Relaxed surfaces of SrCaBi2Mn2H2 (P4mm)

Miller indices refer to the conventional cell with roughly a = 4.4 Å, c = 8.9 Å. A slab's termination, or an adsorbate's site, needn't be the most stable one. Unless it was free, the lattice is the bulk crystal's, which may come from another functional.

A (102) slab (8 Bi, 4 Ca, 8 H, 8 Mn and 4 Sr atoms), relaxed in r2SCAN with the first 16 atoms held:
32
Lattice="4.3534 0 0 0 12.6042 0 0 0 26.5073" pbc="T T F"
H 2.177 9.668 10.848
Mn 2.177 3.461 10.938
Bi 2.177 0.666 11.279
Ca 2.177 7.391 11.683
Sr 0 10.561 11.701
Bi 0 4.754 12.174
H 0 8.165 12.422
Mn 0 1.957 12.512
H 2.177 6.661 13.996
Mn 2.177 0.453 14.086
Bi 2.177 10.263 14.427
Ca 2.177 4.384 14.83
Sr 0 7.554 14.849
Bi 0 1.747 15.322
H 0 5.157 15.569
Mn 0 11.554 15.66
H 2.177 12.364 7.811
Bi 2.177 3.621 8.054
Mn 2.177 6.349 8.089
Sr 0 0.941 8.567
Ca 2.177 10.298 8.725
Bi 0 7.805 8.854
H 0 11.137 9.233
Mn 0 4.931 9.316
H 2.177 3.676 17.199
Mn 2.177 10.097 17.28
Ca 2.177 1.368 17.822
Bi 2.177 7.212 17.772
Sr 0 4.599 17.889
Mn 0 8.697 18.485
Bi 0 11.435 18.53
H 0 2.316 18.658

A (110) slab (8 Bi, 4 Ca, 8 H, 8 Mn and 4 Sr atoms), relaxed in r2SCAN:
32
Lattice="6.1567 0 0 0 9.1135 0 0 0 27.7133" pbc="T T F"
Mn 4.647 4.819 7.899
H 1.25 0.065 8.176
Bi 6.144 2.926 9.031
Bi 3.141 6.693 9.066
Sr 2.96 1.214 9.274
Ca 0.085 8.066 9.569
Mn 1.558 4.801 10.557
Mn 4.66 4.806 10.697
H 4.628 0.12 10.87
H 1.575 0.095 10.958
Bi 3.061 3.038 12.224
Sr 6.15 1.429 12.344
Bi 0.075 6.494 12.35
Ca 3.134 8.139 12.361
Mn 4.647 4.723 13.821
H 1.56 0.133 13.862
H 4.639 0.132 13.856
Mn 1.569 4.725 13.896
Sr 3.073 1.428 15.374
Bi 3.156 6.495 15.367
Ca 0.059 8.138 15.356
Bi 6.142 3.04 15.494
H 1.554 0.118 16.848
H 4.657 0.096 16.759
Mn 1.586 4.805 17.02
Mn 4.641 4.804 17.161
Ca 3.17 8.065 18.149
Sr 6.044 1.214 18.442
Bi 3.071 2.927 18.688
Bi 0.069 6.694 18.652
H 4.334 0.066 19.541
Mn 1.574 4.82 19.819

A (102) slab (16 Bi, 8 Ca, 16 H, 16 Mn and 8 Sr atoms), relaxed in r2SCAN with the first 24 atoms held:
64
Lattice="8.7068 0 0 0 12.6042 0 0 0 27.991" pbc="T T F"
Sr 0 10.561 11.701
Sr 4.353 10.561 11.701
Bi 0 4.754 12.174
Bi 4.353 4.754 12.174
H 0 8.165 12.422
H 4.353 8.165 12.422
Mn 0 1.957 12.512
Mn 4.353 1.957 12.512
H 2.177 6.661 13.996
H 6.53 6.661 13.996
Mn 2.177 0.453 14.086
Mn 6.53 0.453 14.086
Bi 2.177 10.263 14.427
Bi 6.53 10.263 14.427
Ca 2.177 4.384 14.83
Ca 6.53 4.384 14.83
Sr 0 7.554 14.849
Sr 4.353 7.554 14.849
Bi 0 1.747 15.322
Bi 4.353 1.747 15.322
H 0 5.157 15.569
H 4.353 5.157 15.569
Mn 0 11.554 15.66
Mn 4.353 11.554 15.66
H 2.177 12.445 7.856
Bi 6.53 3.645 7.962
Bi 2.177 3.72 7.958
Mn 2.177 6.429 8.076
Mn 6.53 6.384 8.089
Sr 0.126 1.093 8.669
Sr 4.228 1.093 8.669
Ca 2.177 10.362 8.746
Ca 6.53 10.216 8.809
Bi 0.001 7.842 8.87
Bi 4.352 7.842 8.87
H 4.398 11.196 9.168
H 8.662 11.196 9.168
Mn 4.364 4.963 9.3
Mn 8.696 4.963 9.3
Mn 2.177 3.527 10.835
Mn 6.53 3.511 10.829
H 6.53 9.65 10.939
H 2.177 9.683 10.898
Bi 6.53 0.676 11.219
Bi 2.177 0.674 11.289
Ca 2.177 7.395 11.708
Ca 6.53 7.391 11.726
H 6.53 11.974 16.753
H 2.177 3.716 17.192
H 6.53 3.72 17.176
Mn 2.177 10.103 17.277
Mn 6.53 10.398 17.301
Bi 2.177 7.231 17.746
Bi 6.53 7.33 17.711
Ca 2.177 1.422 17.838
Ca 6.53 1.356 17.847
Sr 4.365 4.653 17.895
Sr 8.695 4.653 17.895
Mn 0.007 8.749 18.452
Mn 4.346 8.749 18.452
Bi 0.111 11.466 18.602
Bi 4.243 11.466 18.602
H 0 2.367 18.658
H 4.354 2.367 18.658

A (102) slab (16 Bi, 8 Ca, 16 H, 16 Mn and 8 Sr atoms, net moment 0.1 μB), relaxed in r2SCAN with the first 24 atoms held:
64
Lattice="8.7068 0 0 0 12.6042 0 0 0 27.991" pbc="T T F"
Sr 0 10.561 11.701
Sr 4.353 10.561 11.701
Bi 0 4.754 12.174
Bi 4.353 4.754 12.174
H 0 8.165 12.422
H 4.353 8.165 12.422
Mn 0 1.957 12.512
Mn 4.353 1.957 12.512
H 2.177 6.661 13.996
H 6.53 6.661 13.996
Mn 2.177 0.453 14.086
Mn 6.53 0.453 14.086
Bi 2.177 10.263 14.427
Bi 6.53 10.263 14.427
Ca 2.177 4.384 14.83
Ca 6.53 4.384 14.83
Sr 0 7.554 14.849
Sr 4.353 7.554 14.849
Bi 0 1.747 15.322
Bi 4.353 1.747 15.322
H 0 5.157 15.569
H 4.353 5.157 15.569
Mn 0 11.554 15.66
Mn 4.353 11.554 15.66
Bi 2.177 3.763 7.937
H 2.177 12.509 7.853
Bi 6.53 3.656 7.951
Mn 6.53 6.398 8.078
Mn 2.177 6.46 8.065
Sr 0.164 1.184 8.731
Sr 4.189 1.184 8.731
Ca 2.177 10.41 8.723
Ca 6.53 10.152 8.839
Bi 0.004 7.86 8.853
Bi 4.349 7.86 8.853
H 4.456 11.25 9.032
H 8.605 11.25 9.032
Mn 4.364 4.98 9.307
Mn 8.697 4.98 9.307
Mn 2.177 3.539 10.831
Mn 6.53 3.52 10.825
H 6.53 9.644 10.943
H 2.177 9.705 10.861
Bi 6.53 0.678 11.177
Bi 2.177 0.666 11.288
Ca 2.177 7.411 11.735
Ca 6.53 7.402 11.768
H 6.53 12.21 16.531
H 2.177 3.709 17.164
H 6.53 3.663 17.166
Mn 2.177 10.116 17.289
Mn 6.53 10.626 17.275
Bi 6.53 7.164 17.684
Bi 2.177 7.282 17.769
Ca 2.177 1.421 17.855
Ca 6.53 1.366 17.854
Sr 4.356 4.639 17.896
Sr 8.704 4.639 17.896
Mn 4.459 8.785 18.313
Mn 8.601 8.785 18.313
Bi 0.12 11.482 18.625
Bi 4.233 11.482 18.625
H 0.034 2.358 18.651
H 4.319 2.358 18.651

A (103) slab (10 Bi, 5 Ca, 10 H, 10 Mn and 5 Sr atoms, net moment 0.3 μB), relaxed in r2SCAN with the first 15 atoms held:
40
Lattice="4.3534 0 0 0 15.9256 0 0 0 28.1851" pbc="T T F"
H 2.177 8.842 12.683
Mn 0 0.954 12.79
Bi 0 3.763 13.011
Ca 2.177 6.445 13.051
Sr 0 9.549 13.695
Bi 2.177 12.288 13.817
H 0 7.057 13.928
Mn 2.177 15.094 14.035
H 2.177 5.272 15.174
Mn 0 13.309 15.281
Bi 0 0.193 15.503
Ca 2.177 2.874 15.542
Sr 0 5.979 16.187
Bi 2.177 8.718 16.308
H 0 3.487 16.419
H 2.177 15.923 7.799
Ca 2.177 13.849 8.477
Bi 2.177 3.65 8.673
Sr 0 1.017 8.806
H 0 14.162 8.928
Mn 2.177 6.295 9.304
H 2.177 12.297 10.115
Mn 0 4.621 10.249
Bi 0 7.525 10.362
Ca 2.177 9.973 10.761
H 0 10.711 11.338
Bi 2.177 15.886 11.279
Mn 2.177 2.857 11.433
Sr 0 13.184 11.43
Mn 2.177 11.524 16.58
H 2.177 1.615 17.681
Mn 0 9.699 17.867
Ca 2.177 15.153 17.933
Bi 0 12.553 18.019
Sr 0 2.419 18.571
H 0 0.023 18.854
Bi 2.177 4.949 18.919
Mn 2.177 7.881 19.042
Mn 0 6.286 19.949
Bi 0 8.953 20.572

A (001) slab (4 Bi, 2 Ca, 4 H, 4 Mn and 2 Sr atoms, net moment 0.7 μB), relaxed in r2SCAN with the first 7 atoms held:
16
Lattice="4.3534 0 0 0 4.3534 0 0 0 32.0599" pbc="T T F"
Mn 2.177 0 13.457
Mn 0 2.177 13.457
Bi 0 0 15.246
Ca 2.177 2.177 16.813
H 2.177 0 17.883
H 0 2.177 17.883
Sr 0 0 19.118
Ca 2.177 2.177 8.039
H 2.177 0 8.788
H 0 2.177 8.779
Sr 0 0 10.2
Bi 2.177 2.177 11.645
Bi 2.177 2.177 20.716
Mn 2.177 0 22.555
Mn 0 2.177 22.556
Bi 0 0 24.413

A (100) slab (12 Bi, 6 Ca, 12 H, 12 Mn and 6 Sr atoms), relaxed in r2SCAN with the first 24 atoms held:
48
Lattice="4.3534 0 0 0 18.227 0 0 0 28.4603" pbc="T T F"
H 2.177 0.099 12.053
Sr 0 1.334 12.053
Mn 2.177 4.786 12.053
Bi 0 6.575 12.053
H 2.177 9.212 12.053
Sr 0 10.447 12.053
Mn 2.177 13.9 12.053
Bi 0 15.689 12.053
H 0 0.099 14.23
Bi 2.177 3.001 14.23
Mn 0 4.786 14.23
Ca 2.177 8.142 14.23
H 0 9.212 14.23
Bi 2.177 12.115 14.23
Mn 0 13.9 14.23
Ca 2.177 17.256 14.23
H 2.177 0.099 16.407
Sr 0 1.334 16.407
Mn 2.177 4.786 16.407
Bi 0 6.575 16.407
H 2.177 9.212 16.407
Sr 0 10.447 16.407
Mn 2.177 13.9 16.407
Bi 0 15.689 16.407
Bi 0 6.682 7.569
Mn 2.177 5.123 7.95
H 2.177 0.007 7.957
Sr 0 1.331 7.98
Bi 2.177 12.12 9.746
Bi 2.177 3.006 9.831
Mn 0 4.896 9.771
Ca 2.177 8.294 9.886
H 0 18.175 9.884
H 0 9.107 10.078
Ca 2.177 17.193 10.118
Mn 0 13.645 10.158
Mn 0 4.531 18.302
Ca 2.177 8.079 18.342
H 0 18.22 18.383
H 0 9.062 18.576
Bi 2.177 12.12 18.629
Ca 2.177 17.407 18.575
Bi 2.177 3.006 18.714
Mn 0 14.01 18.69
H 2.177 9.12 20.503
Sr 0 10.445 20.48
Mn 2.177 14.237 20.51
Bi 0 15.795 20.891
